Relaxed structures from a DFT study of N on O's site in amorphous Ga-Zn oxide (Ga:Zn = 2:1)

They can include metastable forms and reference structures, such as a clean host or a free molecule. Learned potentials proposed many of the starting structures, and made any amorphous part.

A periodic cell (Ga48NO95Zn24, charge +1), relaxed in r2SCAN:
168
Lattice="12.8389 0 0 0 12.8389 0 0 0 12.8389" pbc="T T T"
Zn 9.322 7.857 0.152
Zn 4.356 8.149 0.206
O 11.225 10.708 0.248
O 11.894 2.198 0.348
Ga 12.463 4.013 0.311
O 0.729 12.478 0.43
O 4.658 6.257 0.538
O 5.839 9.463 0.513
O 5.219 12.248 0.51
Ga 10.129 1.459 0.838
O 6.896 4.62 0.779
Zn 2.737 2.789 0.909
Zn 3.376 11.223 0.916
O 9.25 12.583 0.891
Ga 7.251 2.861 1.322
O 3.21 9.169 1.338
Ga 12.821 0.961 1.434
O 7.779 7.602 1.372
O 10.752 8.049 1.544
O 9.053 2.75 1.619
Ga 11.916 6.628 1.685
O 11.647 4.783 1.808
Ga 1.442 8.791 1.784
Ga 11.311 9.801 1.843
Ga 6.933 9.122 1.937
Ga 7.396 5.935 2.046
O 1.377 1.928 2.075
O 3.934 3.761 2.144
Ga 4.367 5.568 2.181
O 7.407 10.893 2.242
O 0.791 7.079 2.271
O 11.225 0.831 2.405
O 0.217 10.081 2.42
Zn 5.777 11.98 2.43
Ga 8.949 11.845 2.562
Zn 10.114 4.011 2.723
O 3.881 11.437 2.82
O 6.414 2.373 2.919
O 8.876 5.511 3.034
O 10.179 10.598 3.048
O 5.949 5.809 3.128
Zn 4.033 9.434 3.154
O 3.359 6.483 3.365
O 5.862 8.869 3.468
Ga 4.774 2.965 3.611
Ga 1.616 6.047 3.582
Ga 1.764 2.448 3.749
O 8.728 0.393 3.795
O 2.227 9.157 3.788
O 3.45 1.674 4.03
O 1.289 4.28 3.961
Ga 10.486 1.203 4.076
Ga 0.956 10.506 4.128
O 5.699 12.825 4.143
O 11.25 6.783 4.202
Ga 7.071 1.173 4.283
Ga 3.602 12.614 4.293
O 10.163 2.976 4.362
Ga 9.446 6.659 4.351
O 8.73 8.373 4.431
O 1.66 12.193 4.386
Zn 5.088 6.001 4.842
Zn 10.246 9.834 4.818
Ga 7 8.796 4.938
O 4.859 4.043 5.086
O 12.275 10.069 5.101
O 0.633 2.154 5.15
O 1.124 6.677 5.255
O 11.353 0.283 5.35
Zn 2.469 8.088 5.41
Zn 0.426 0.297 5.633
Zn 8.763 3.336 5.6
O 7.162 2.303 5.705
Ga 0.558 3.896 5.709
Ga 12.214 6.692 5.733
O 9.082 5.624 5.959
O 6.486 7.269 5.958
O 6.873 10.316 5.966
O 3.831 6.862 6.091
O 3.938 12.108 6.099
O 1.709 9.457 6.473
O 9.942 10.525 6.55
N 12.003 4.924 6.564
Zn 5.6 3.248 6.663
Ga 12.757 9.572 6.795
Ga 5.426 11.161 6.784
Zn 10.757 12.165 6.811
O 1.918 4.158 6.888
Ga 7.895 6.644 7.032
Ga 3.076 5.564 7.143
O 11.849 7.936 7.079
Zn 5.086 7.913 7.24
Zn 8.286 10.109 7.345
O 1.176 0.091 7.386
Ga 10.295 4.87 7.446
O 8.805 8.174 7.406
Ga 2.997 0.018 7.532
O 9.416 3.291 7.453
O 4.584 9.691 7.479
O 4.29 4.405 7.927
O 3.751 1.607 7.962
O 12.327 4.726 8.039
Zn 2.701 9.817 7.987
O 5.961 12.336 8.107
Ga 10.419 7.901 8.26
O 12.755 10.492 8.326
Zn 2.753 3.148 8.378
O 7.436 5.584 8.413
O 2.179 6.568 8.437
O 6.431 2.966 8.465
O 11.264 12.491 8.595
Zn 5.453 1.316 8.803
Ga 8.228 2.866 8.785
O 10.058 6.143 8.798
O 4.895 6.971 8.92
O 2.77 11.62 8.989
Zn 5.719 4.851 9.109
Ga 0.731 5.66 9.101
Ga 0.797 12.147 9.086
O 7.842 10.551 9.165
O 8.475 1.147 9.457
O 10.405 9.188 9.594
Ga 11.386 10.803 9.623
Ga 10.216 0.592 9.784
O 11.19 2.179 9.798
O 1.508 3.993 9.834
O 2.579 9.106 9.794
Ga 6.567 11.766 9.776
Ga 3.267 7.402 9.889
Zn 0.208 2.456 9.957
O 1.189 0.862 10.112
Ga 8.457 5.907 10.065
O 12.542 6.828 10.087
O 7.756 7.805 10.072
O 8.786 3.999 10.206
Ga 6.021 7.436 10.347
Ga 8.659 9.388 10.312
Ga 3.452 10.583 10.493
O 5.77 0.622 10.58
O 5.298 10.691 10.693
O 0.061 11.204 10.663
O 10.176 11.825 10.744
O 6.501 5.649 10.864
Ga 10.198 3.144 11.023
O 2.283 6.435 11.158
O 4.575 8.046 11.192
Ga 11.316 6.127 11.27
Zn 7.719 1.044 11.408
Ga 2.468 4.624 11.422
O 4.212 4.091 11.471
O 11.525 4.286 11.516
O 9.564 6.504 11.557
O 7.581 11.837 11.611
Zn 0.809 7.612 11.695
Zn 1.947 0.326 11.784
O 9.521 1.688 11.906
O 2.722 11.334 11.976
O 8.847 9.567 12.137
Ga 5.049 0.989 12.28
Ga 5.547 5.005 12.319
Ga 6.142 10.949 12.367
Ga 9.508 11.319 12.367
O 3.337 1.449 12.54
Ga 0.171 10.878 12.46
O 6.55 1.962 12.748
O 12.412 6.427 12.729
O 1.453 3.99 12.827
O 0.781 9.14 12.834

A periodic cell (Ga48NO95Zn24, charge +1), relaxed in HSE06:
168
Lattice="12.8389 0 0 0 12.8389 0 0 0 12.8389" pbc="T T T"
Zn 9.319 7.858 0.148
Zn 4.37 8.145 0.21
O 11.229 10.701 0.245
Ga 12.456 4.002 0.318
O 11.887 2.196 0.359
O 0.714 12.476 0.421
O 4.665 6.255 0.55
O 5.845 9.468 0.518
O 5.218 12.241 0.509
Ga 10.122 1.459 0.838
O 6.887 4.619 0.787
Zn 2.73 2.785 0.91
Zn 3.381 11.216 0.913
O 9.259 12.575 0.884
Ga 7.248 2.861 1.322
O 3.205 9.165 1.336
Ga 12.818 0.957 1.429
O 7.78 7.603 1.378
O 10.762 8.047 1.533
O 9.047 2.747 1.62
Ga 11.924 6.631 1.666
O 11.643 4.793 1.802
Ga 1.441 8.791 1.777
Ga 11.317 9.797 1.836
Ga 6.934 9.121 1.941
Ga 7.39 5.938 2.048
O 1.366 1.924 2.084
O 3.936 3.756 2.145
Ga 4.365 5.56 2.184
O 7.412 10.89 2.239
O 0.79 7.081 2.267
O 11.224 0.819 2.395
O 0.219 10.072 2.421
Zn 5.775 11.966 2.432
Ga 8.954 11.838 2.551
Zn 10.102 4.022 2.72
O 3.878 11.44 2.824
O 6.415 2.369 2.918
O 8.866 5.52 3.041
O 10.181 10.591 3.034
O 5.942 5.823 3.124
Zn 4.027 9.444 3.15
O 3.346 6.457 3.365
O 5.865 8.883 3.468
Ga 4.774 2.953 3.603
Ga 1.603 6.041 3.577
O 8.731 0.384 3.782
Ga 1.759 2.45 3.752
O 2.227 9.16 3.795
O 3.444 1.673 4.022
O 1.276 4.278 3.96
Ga 10.491 1.192 4.059
Ga 0.956 10.505 4.122
O 5.692 12.832 4.133
O 11.238 6.795 4.222
Ga 7.073 1.159 4.268
O 10.166 2.961 4.347
Ga 3.599 12.616 4.293
Ga 9.441 6.67 4.352
O 8.718 8.375 4.437
O 1.663 12.185 4.395
Zn 5.08 5.989 4.841
Zn 10.252 9.838 4.81
Ga 6.995 8.802 4.941
O 4.882 4.028 5.074
O 12.285 10.084 5.109
O 0.656 2.167 5.17
O 1.107 6.667 5.243
O 11.358 0.306 5.35
Zn 2.449 8.073 5.408
Zn 0.433 0.309 5.64
Zn 8.787 3.266 5.608
O 7.171 2.269 5.698
Ga 0.567 3.909 5.716
Ga 12.206 6.694 5.742
O 9.088 5.658 5.968
O 6.487 7.279 5.963
O 6.857 10.319 5.966
O 3.828 6.856 6.092
O 3.944 12.124 6.103
O 1.701 9.419 6.501
O 9.911 10.557 6.517
Zn 5.617 3.235 6.65
N 12.016 4.932 6.591
Ga 12.759 9.577 6.797
Ga 5.42 11.165 6.789
Zn 10.727 12.188 6.796
O 1.929 4.172 6.889
Ga 7.897 6.665 7.033
O 11.836 7.952 7.071
Ga 3.09 5.569 7.159
Zn 5.079 7.911 7.238
Zn 8.277 10.128 7.342
O 1.186 0.092 7.394
Ga 10.281 4.894 7.413
O 8.795 8.193 7.421
Ga 3.002 0.022 7.538
O 9.416 3.309 7.453
O 4.581 9.692 7.463
O 4.304 4.405 7.921
O 3.756 1.598 7.99
O 12.341 4.744 8.027
Zn 2.711 9.809 7.992
O 5.961 12.327 8.117
Ga 10.414 7.914 8.253
O 12.74 10.523 8.31
Zn 2.768 3.155 8.369
O 7.444 5.606 8.415
O 6.445 2.965 8.454
O 2.193 6.558 8.454
O 11.217 12.492 8.585
Zn 5.468 1.314 8.813
Ga 8.238 2.878 8.789
O 10.06 6.155 8.775
O 4.896 6.975 8.921
O 2.773 11.612 8.986
Zn 5.739 4.847 9.097
Ga 0.741 5.652 9.1
Ga 0.815 12.134 9.088
O 7.834 10.547 9.172
O 8.478 1.168 9.465
O 10.402 9.206 9.579
Ga 11.376 10.824 9.611
Ga 10.209 0.6 9.785
O 11.189 2.178 9.814
O 1.508 3.991 9.838
O 2.597 9.102 9.802
Ga 6.56 11.756 9.785
Ga 3.278 7.4 9.902
Zn 0.211 2.442 9.954
O 1.183 0.847 10.114
Ga 8.474 5.917 10.055
O 12.55 6.809 10.089
O 7.757 7.8 10.09
O 8.798 4.012 10.198
Ga 6.026 7.415 10.344
Ga 8.66 9.385 10.305
Ga 3.45 10.585 10.495
O 5.771 0.615 10.59
O 5.29 10.694 10.701
O 0.055 11.193 10.651
O 10.183 11.842 10.752
O 6.492 5.635 10.864
Ga 10.193 3.146 11.025
O 2.293 6.435 11.166
O 4.591 8.033 11.195
Ga 11.325 6.119 11.271
Zn 7.719 1.035 11.417
Ga 2.457 4.625 11.429
O 4.194 4.088 11.511
O 11.509 4.285 11.538
O 9.579 6.511 11.542
O 7.576 11.828 11.609
Zn 0.809 7.613 11.688
Zn 1.951 0.322 11.786
O 9.512 1.704 11.916
O 2.722 11.331 11.973
O 8.86 9.57 12.124
Ga 5.051 0.984 12.287
Ga 5.54 5.008 12.323
Ga 0.166 10.877 12.449
Ga 6.141 10.948 12.367
Ga 9.519 11.314 12.362
O 3.342 1.438 12.55
O 12.417 6.432 12.721
O 6.549 1.949 12.761
O 1.44 3.983 12.825
O 0.783 9.145 12.832

A periodic cell (Ga48NO95Zn24, net moment 1 μB), relaxed in r2SCAN:
168
Lattice="12.8389 0 0 0 12.8389 0 0 0 12.8389" pbc="T T T"
O 1.454 4.011 0.053
Zn 9.277 7.833 0.078
O 11.216 10.757 0.202
Ga 12.457 3.978 0.288
Zn 4.451 8.2 0.253
O 11.849 2.192 0.402
O 0.705 12.523 0.423
O 5.221 12.26 0.537
O 4.75 6.304 0.576
O 5.873 9.521 0.659
O 6.928 4.596 0.764
Ga 10.086 1.418 0.889
Zn 3.357 11.33 0.9
O 9.224 12.53 0.939
Zn 2.723 2.801 0.967
O 7.687 7.596 1.224
Ga 7.254 2.846 1.339
O 3.168 9.243 1.266
Ga 11.927 6.661 1.449
O 10.749 8.062 1.434
Ga 12.8 0.971 1.475
O 9.038 2.711 1.705
Ga 1.41 8.84 1.701
O 11.69 4.839 1.779
Ga 11.296 9.816 1.768
Ga 7.383 5.953 1.969
O 1.341 1.95 2.143
Ga 6.998 9.072 2.109
O 3.935 3.8 2.163
Ga 4.379 5.608 2.202
O 0.747 7.122 2.174
O 11.206 0.797 2.44
O 0.195 10.123 2.378
O 7.406 10.88 2.385
Zn 5.785 11.964 2.479
Ga 8.969 11.806 2.642
Zn 10.131 4.046 2.668
O 8.997 5.629 2.778
O 3.851 11.52 2.817
O 6.416 2.4 2.944
O 10.209 10.537 3.046
O 5.981 5.825 3.141
Zn 3.941 9.514 3.098
O 3.308 6.522 3.332
Ga 1.558 6.071 3.488
O 5.673 8.885 3.474
Ga 4.78 2.994 3.614
O 8.744 0.404 3.831
Ga 1.759 2.476 3.811
O 2.167 9.21 3.764
O 1.32 4.319 3.99
O 8.257 8.376 3.965
Ga 10.461 1.281 4.087
O 3.455 1.716 4.055
Ga 0.944 10.597 4.073
O 5.703 0.044 4.172
Ga 9.182 6.783 4.19
Ga 7.1 1.22 4.316
O 10.196 3.066 4.336
Ga 3.614 12.663 4.313
O 10.847 7.542 4.426
O 1.653 12.274 4.392
Zn 10.411 9.523 4.71
Zn 5.112 6.017 4.874
Ga 6.782 8.811 4.95
O 4.866 4.069 5.091
O 0.92 6.775 5.079
O 12.347 10.229 5.174
O 0.718 2.24 5.289
Zn 2.4 8.055 5.326
O 11.353 0.432 5.395
Zn 8.813 3.599 5.591
O 8.749 5.626 5.598
Ga 12.019 6.821 5.616
Zn 0.41 0.36 5.679
O 7.267 2.386 5.702
Ga 0.531 4.017 5.73
O 6.408 7.287 6.023
O 6.781 10.292 6.013
O 3.771 6.879 6.079
O 3.924 12.095 6.116
N 11.776 5.002 6.187
O 9.796 10.401 6.268
O 1.781 9.356 6.545
Zn 10.652 11.996 6.519
Zn 5.682 3.268 6.625
Ga 0.006 9.577 6.813
Ga 5.383 11.151 6.862
Ga 7.909 6.554 6.951
O 1.754 4.359 7.059
O 11.921 7.952 7.105
Ga 3.095 5.627 7.227
Zn 5.027 7.928 7.281
O 8.874 8.065 7.29
Zn 8.284 10.013 7.303
O 1.182 0.088 7.411
Ga 3.002 0.033 7.544
O 9.483 3.365 7.452
O 4.587 9.701 7.646
Ga 10.806 4.563 7.825
O 4.316 4.412 7.88
O 3.767 1.621 7.95
Zn 2.689 9.756 8.088
Ga 10.454 7.824 8.223
O 5.933 12.345 8.154
O 12.817 10.518 8.338
O 6.446 2.983 8.444
Zn 2.819 3.172 8.439
O 7.482 5.558 8.39
O 10.944 12.295 8.375
O 2.216 6.555 8.568
Ga 8.256 2.89 8.737
O 12.361 4.15 8.698
Zn 5.472 1.338 8.821
O 10.178 6.07 8.817
O 4.902 6.947 8.951
O 2.788 11.626 9.018
Zn 5.75 4.867 9.073
Ga 0.812 5.446 9.118
O 7.815 10.518 9.118
Ga 0.869 12.141 9.124
O 8.362 1.153 9.44
O 10.412 9.166 9.513
Ga 11.359 10.809 9.534
Ga 10.067 0.468 9.608
Zn 0.114 2.501 9.673
O 11.084 1.977 9.821
Ga 6.563 11.75 9.803
O 1.776 3.97 9.927
O 2.581 9.103 9.917
Ga 8.507 5.868 10.027
O 12.636 6.742 9.995
Ga 3.305 7.395 9.991
O 7.806 7.784 10.006
O 1.136 0.939 10.064
O 8.834 3.965 10.186
Ga 6.079 7.424 10.34
Ga 8.685 9.386 10.266
Ga 3.462 10.61 10.545
O 5.721 0.638 10.607
O 12.836 11.293 10.633
O 10.123 11.787 10.691
O 6.526 5.629 10.848
O 5.298 10.703 10.757
Ga 10.194 3.025 11.039
Ga 11.337 6.046 11.108
O 4.674 8.066 11.225
O 2.387 6.475 11.329
Zn 7.665 1.07 11.409
O 11.484 4.22 11.526
Ga 2.532 4.646 11.521
O 9.604 6.484 11.499
O 4.248 4.043 11.634
Zn 0.817 7.64 11.581
O 7.565 11.845 11.605
Zn 1.877 0.431 11.756
O 9.412 1.702 12.008
O 2.666 11.416 11.963
O 8.849 9.571 12.087
Ga 5.014 1 12.311
Ga 5.591 5.023 12.338
Ga 9.489 11.334 12.346
Ga 0.161 10.931 12.42
Ga 6.163 10.942 12.43
O 3.298 1.424 12.623
O 12.431 6.416 12.564
O 6.518 1.954 12.786
O 0.72 9.166 12.764

A periodic cell (Ga48NO95Zn24, net moment 1 μB), relaxed in HSE06:
168
Lattice="12.8389 0 0 0 12.8389 0 0 0 12.8389" pbc="T T T"
O 1.444 4.006 0.049
Zn 9.274 7.834 0.081
O 11.218 10.745 0.204
Ga 12.452 3.974 0.294
Zn 4.467 8.2 0.257
O 11.842 2.195 0.408
O 0.684 12.523 0.41
O 5.222 12.254 0.539
O 4.75 6.3 0.584
O 5.886 9.521 0.664
O 6.918 4.596 0.768
Ga 10.081 1.417 0.888
Zn 3.367 11.326 0.898
O 9.236 12.521 0.934
Zn 2.722 2.795 0.958
O 7.688 7.596 1.232
Ga 7.248 2.848 1.336
O 3.166 9.244 1.267
Ga 11.937 6.661 1.446
O 10.762 8.059 1.431
Ga 12.795 0.971 1.466
O 9.032 2.712 1.693
Ga 1.411 8.84 1.692
O 11.688 4.846 1.774
Ga 11.304 9.81 1.768
Ga 7.376 5.954 1.969
O 1.337 1.94 2.139
Ga 7.002 9.07 2.123
O 3.935 3.793 2.163
Ga 4.379 5.597 2.202
O 0.753 7.122 2.169
O 11.205 0.8 2.432
O 0.2 10.112 2.382
O 7.413 10.879 2.384
Zn 5.788 11.957 2.49
Ga 8.974 11.802 2.636
Zn 10.12 4.05 2.662
O 8.984 5.631 2.786
O 3.855 11.527 2.825
O 6.416 2.4 2.939
O 10.211 10.532 3.036
O 5.974 5.831 3.135
Zn 3.934 9.525 3.096
O 3.304 6.498 3.332
Ga 1.557 6.067 3.481
O 5.669 8.901 3.478
Ga 4.778 2.984 3.608
O 8.748 0.403 3.819
Ga 1.755 2.477 3.801
O 2.172 9.208 3.778
O 3.448 1.716 4.049
O 1.314 4.317 3.978
O 8.228 8.367 3.953
Ga 10.465 1.277 4.079
Ga 0.95 10.589 4.072
O 5.706 0.062 4.17
Ga 9.17 6.792 4.188
Ga 7.11 1.224 4.306
O 10.198 3.058 4.323
Ga 3.612 12.667 4.316
O 10.828 7.552 4.44
O 1.658 12.262 4.399
Zn 10.434 9.551 4.718
Zn 5.099 6.009 4.87
Ga 6.771 8.814 4.95
O 4.881 4.056 5.079
O 0.903 6.768 5.062
O 12.365 10.214 5.176
O 0.716 2.248 5.275
Zn 2.382 8.042 5.335
O 11.354 0.424 5.382
Zn 8.834 3.602 5.592
O 8.747 5.639 5.598
Ga 12.012 6.833 5.61
Zn 0.415 0.369 5.678
O 7.286 2.386 5.687
Ga 0.546 4.021 5.722
O 6.406 7.293 6.022
O 6.774 10.294 6.01
O 3.764 6.868 6.084
O 3.933 12.112 6.122
N 11.789 5.01 6.189
O 9.785 10.433 6.258
Zn 10.626 12.033 6.542
Zn 5.703 3.262 6.61
O 1.769 9.319 6.576
Ga 0.006 9.575 6.821
Ga 7.909 6.566 6.947
Ga 5.385 11.157 6.861
O 1.772 4.35 7.042
O 11.909 7.957 7.1
Ga 3.099 5.622 7.238
Zn 5.02 7.921 7.279
O 8.867 8.075 7.295
Zn 8.281 10.025 7.297
O 1.191 0.095 7.411
O 9.495 3.378 7.458
Ga 3.005 0.037 7.551
O 4.588 9.701 7.619
Ga 10.818 4.57 7.834
O 4.326 4.413 7.877
O 3.772 1.61 7.984
Zn 2.706 9.762 8.087
Ga 10.447 7.833 8.217
O 5.941 12.334 8.162
O 12.792 10.55 8.318
O 6.464 2.98 8.431
Zn 2.832 3.179 8.431
O 7.485 5.579 8.39
O 10.922 12.312 8.392
O 2.218 6.54 8.577
Ga 8.269 2.894 8.737
O 12.372 4.16 8.699
Zn 5.49 1.333 8.828
O 10.177 6.08 8.8
O 4.897 6.951 8.952
O 2.782 11.621 9.015
Zn 5.766 4.858 9.064
Ga 0.817 5.445 9.141
O 7.81 10.51 9.125
Ga 0.866 12.14 9.117
O 8.369 1.168 9.449
O 10.405 9.178 9.499
Ga 11.348 10.821 9.531
Ga 10.067 0.482 9.633
Zn 0.108 2.498 9.675
O 11.077 1.992 9.833
Ga 6.556 11.734 9.811
O 1.781 3.968 9.93
O 2.599 9.1 9.915
Ga 8.518 5.877 10.016
O 12.631 6.734 10.004
Ga 3.31 7.393 9.996
O 7.801 7.778 10.021
O 1.119 0.926 10.064
O 8.839 3.976 10.181
Ga 6.077 7.404 10.337
Ga 8.683 9.378 10.262
Ga 3.454 10.613 10.546
O 5.727 0.628 10.615
O 12.835 11.273 10.622
O 10.132 11.8 10.705
O 6.513 5.617 10.846
O 5.287 10.703 10.765
Ga 10.185 3.035 11.047
Ga 11.34 6.046 11.122
O 4.681 8.049 11.228
O 2.383 6.47 11.32
Zn 7.665 1.058 11.417
O 11.469 4.226 11.545
Ga 2.525 4.644 11.524
O 9.61 6.491 11.489
Zn 0.816 7.639 11.581
O 7.561 11.831 11.605
O 4.234 4.044 11.666
Zn 1.877 0.424 11.753
O 9.412 1.708 12.01
O 2.666 11.414 11.963
O 8.864 9.568 12.076
Ga 5.017 0.992 12.313
Ga 5.583 5.027 12.342
Ga 9.496 11.324 12.347
Ga 0.152 10.93 12.411
Ga 6.16 10.94 12.433
O 3.303 1.417 12.617
O 12.434 6.421 12.565
O 6.517 1.941 12.795
O 0.723 9.172 12.763

A periodic cell (Ga48NO95Zn24, charge -1), relaxed in r2SCAN:
168
Lattice="12.8389 0 0 0 12.8389 0 0 0 12.8389" pbc="T T T"
O 1.445 3.996 0.045
Zn 9.284 7.803 0.057
O 11.22 10.759 0.203
Ga 12.451 3.953 0.282
Zn 4.452 8.206 0.253
O 11.858 2.166 0.41
O 5.229 12.253 0.543
O 0.72 12.519 0.451
O 4.759 6.314 0.583
O 5.883 9.512 0.673
O 6.923 4.59 0.771
Ga 10.091 1.397 0.882
Zn 3.352 11.354 0.903
O 9.213 12.51 0.939
Zn 2.717 2.813 0.986
O 7.682 7.579 1.189
Ga 7.264 2.844 1.337
O 3.165 9.261 1.257
Ga 11.94 6.651 1.41
O 10.756 8.049 1.417
Ga 12.813 0.97 1.506
O 9.052 2.714 1.665
Ga 1.408 8.844 1.69
O 11.699 4.835 1.762
Ga 11.294 9.801 1.762
Ga 7.391 5.948 1.968
O 0.759 7.118 2.133
Ga 7.012 9.039 2.129
O 1.326 1.983 2.19
O 3.937 3.818 2.171
Ga 4.375 5.629 2.21
O 11.204 0.76 2.435
O 0.188 10.12 2.38
O 7.399 10.861 2.392
Zn 5.787 11.952 2.493
Ga 8.962 11.779 2.642
Zn 10.143 4.046 2.667
O 9.017 5.636 2.757
O 3.845 11.543 2.818
O 6.424 2.405 2.944
O 10.207 10.515 3.04
O 5.983 5.844 3.139
Zn 3.929 9.532 3.09
O 3.3 6.551 3.326
Ga 1.545 6.099 3.497
O 5.647 8.894 3.474
Ga 4.788 3.007 3.614
O 8.731 0.373 3.827
O 2.163 9.24 3.762
Ga 1.759 2.531 3.86
O 8.188 8.346 3.899
O 1.344 4.361 4.044
Ga 10.445 1.248 4.074
O 3.457 1.74 4.064
Ga 0.941 10.621 4.073
O 5.702 0.058 4.174
Ga 9.182 6.785 4.181
Ga 7.109 1.228 4.32
O 10.124 3.009 4.277
Ga 3.612 12.688 4.315
O 1.652 12.301 4.394
O 10.815 7.579 4.461
Zn 10.453 9.521 4.721
Zn 5.128 6.032 4.881
Ga 6.763 8.818 4.942
O 0.883 6.873 5.029
O 4.887 4.083 5.087
O 12.348 10.296 5.197
Zn 2.395 8.07 5.323
O 11.364 0.448 5.394
O 0.762 2.291 5.364
O 8.638 5.634 5.55
Zn 8.877 3.625 5.604
Ga 11.99 6.759 5.636
Zn 0.42 0.408 5.688
O 7.294 2.388 5.705
Ga 0.452 4.084 5.78
O 6.394 7.314 6.038
O 6.76 10.29 6.016
N 11.708 5.003 6.104
O 3.77 6.891 6.076
O 3.922 12.107 6.12
O 9.723 10.448 6.195
O 1.795 9.386 6.541
Zn 10.662 11.988 6.492
Zn 5.728 3.281 6.61
Ga 0.017 9.579 6.812
Ga 7.902 6.563 6.946
Ga 5.372 11.154 6.871
O 1.719 4.42 7.139
O 11.904 7.993 7.085
Ga 3.116 5.644 7.242
Zn 5.016 7.945 7.292
O 8.882 8.065 7.293
Zn 8.282 10.01 7.299
O 1.178 0.09 7.425
O 9.503 3.383 7.462
Ga 2.998 0.036 7.552
Ga 10.89 4.581 7.731
O 4.577 9.714 7.673
O 4.342 4.415 7.859
O 3.771 1.617 7.966
Zn 2.675 9.744 8.109
Ga 10.47 7.804 8.22
O 5.936 12.343 8.162
O 6.463 2.983 8.44
Zn 2.839 3.18 8.435
O 7.493 5.566 8.391
O 12.836 10.513 8.35
O 10.913 12.252 8.36
O 2.252 6.574 8.589
Ga 8.279 2.888 8.724
Zn 5.487 1.343 8.82
O 12.335 4.092 8.773
O 10.203 6.056 8.824
Ga 0.832 5.388 9.02
O 4.918 6.95 8.954
O 2.79 11.627 9.027
Zn 5.768 4.863 9.068
O 7.807 10.5 9.118
Ga 0.876 12.136 9.138
O 8.347 1.138 9.428
O 10.419 9.153 9.51
Ga 11.365 10.792 9.532
Ga 10.043 0.431 9.596
Zn 0.102 2.466 9.659
O 11.076 1.914 9.832
Ga 6.564 11.743 9.81
O 1.824 3.981 9.922
O 2.583 9.104 9.939
Ga 8.546 5.853 10.005
O 12.684 6.695 9.955
Ga 3.319 7.394 10.007
O 7.821 7.768 10.019
O 1.143 0.934 10.08
O 8.819 3.943 10.201
Ga 6.095 7.406 10.348
Ga 8.694 9.376 10.262
O 5.712 0.642 10.615
Ga 3.464 10.614 10.553
O 12.827 11.303 10.643
O 10.11 11.753 10.682
O 6.508 5.608 10.849
O 5.296 10.708 10.769
Ga 10.194 2.996 11.023
Ga 11.362 6.008 11.046
O 4.697 8.077 11.225
Zn 7.661 1.068 11.406
O 2.428 6.493 11.377
O 11.465 4.194 11.54
Ga 2.527 4.657 11.522
O 9.632 6.465 11.481
Zn 0.822 7.626 11.553
O 7.562 11.837 11.602
O 4.23 4.017 11.702
Zn 1.876 0.442 11.775
O 9.418 1.667 11.998
O 2.66 11.423 11.964
O 8.854 9.558 12.086
Ga 5.013 0.999 12.323
Ga 9.49 11.32 12.346
Ga 5.582 5.019 12.351
Ga 0.168 10.933 12.428
Ga 6.168 10.93 12.442
O 12.427 6.416 12.521
O 3.297 1.4 12.679
O 6.521 1.945 12.792
O 0.718 9.163 12.752
